Relaxed structures from a DFT study of the gas-phase reaction MoCl5 + cyclo[NHSiH2NHSiH2] → Mo(cyclo[NSiH2NHSiH2])Cl4 + HCl; second reactant: a molecular model of a silazane ring of two Si, surface modeled: silicon nitride

They can include metastable forms and fragments. Learned potentials proposed many of the starting structures.

A free molecule (4 Cl, 5 H, 1 Mo, 2 N and 2 Si atoms, doublet), relaxed in ωB97X-D3(BJ):
14
pbc="F F F"
Mo -0.203 -0.884 1.705
Cl 1.68 -1.378 2.842
Cl -0.109 -2.962 0.689
Cl -0.302 1.155 2.796
Cl -2.304 -1.333 2.385
N -0.014 -0.058 0.111
Si 0.163 -0.637 -1.564
H -1.028 -1.381 -2.021
H 1.401 -1.419 -1.752
N 0.237 1.036 -1.998
H 0.346 1.495 -2.884
Si 0.069 1.65 -0.39
H -1.181 2.377 -0.095
H 1.247 2.338 0.175

The reactants' complex (5 Cl, 6 H, 1 Mo, 2 N and 2 Si atoms, doublet), relaxed in ωB97X-D3(BJ):
16
pbc="F F F"
Mo -0.622 -1.054 -1.621
Cl -0.129 0.537 -3.202
Cl -1.45 -2.686 -2.854
Cl 1.595 -1.667 -1.768
Cl -0.864 -2.168 0.375
Cl -2.594 0.097 -1.297
N 0.584 0.822 2.153
H 0.691 0.812 3.151
Si 1.542 0.108 0.907
H 1.884 -1.304 1.128
H 2.731 0.874 0.465
N 0.176 0.476 -0.221
H 0.425 1.24 -0.846
Si -0.808 1.091 1.169
H -1.996 0.319 1.563
H -1.165 2.504 0.9
